Relaxed surfaces of Ge (P63/mmc)

Miller indices refer to the conventional cell with roughly a = 4.0 Å, c = 13.2 Å. A slab's termination, or an adsorbate's site, needn't be the most stable one. Unless it was free, the lattice is the bulk crystal's, which may come from another functional.

A (11-22) slab (Ge48), relaxed in r2SCAN with the first 18 atoms held:
48
Lattice="6.9348 0 0 0 13.7394 0 0 0 25.3902" pbc="T T F"
Ge 0 3.947 10.78
Ge 3.467 10.817 10.78
Ge 0 6.292 11.494
Ge 3.467 13.161 11.494
Ge 5.779 0.209 11.734
Ge 4.623 7.079 11.734
Ge 5.779 2.577 12.455
Ge 4.623 9.446 12.455
Ge 3.467 3.364 12.695
Ge 0 10.234 12.695
Ge 3.467 5.708 13.409
Ge 0 12.578 13.409
Ge 1.156 6.496 13.649
Ge 2.312 13.365 13.649
Ge 2.312 1.993 14.37
Ge 1.156 8.863 14.37
Ge 0 2.781 14.61
Ge 3.467 9.65 14.61
Ge 0.611 4.903 7.163
Ge 4.469 8.349 7.587
Ge 3.564 13.458 7.635
Ge 6.555 7.02 8.062
Ge 5.333 1.29 8.332
Ge 4.442 10.965 8.48
Ge 5.634 3.8 8.578
Ge 3.164 4.662 8.642
Ge 6.608 11.509 9.345
Ge 3.547 6.945 9.51
Ge 0.148 0.118 9.559
Ge 2.518 0.817 9.739
Ge 1.193 7.684 9.797
Ge 2.371 3.221 10.478
Ge 1.161 10.024 10.53
Ge 3.443 11.989 15.344
Ge 0.052 5.135 15.386
Ge 4.619 5.91 15.615
Ge 5.749 12.884 15.572
Ge 4.409 8.277 16.393
Ge 6.131 1.412 16.548
Ge 6.787 8.94 16.522
Ge 3.594 2.076 16.616
Ge 0.246 11.286 16.719
Ge 3.119 4.447 16.852
Ge 1.698 0.492 17.023
Ge 1.664 7.763 17.647
Ge 2.418 11.782 17.65
Ge 1.042 5.364 17.727
Ge 3.364 9.296 18.517
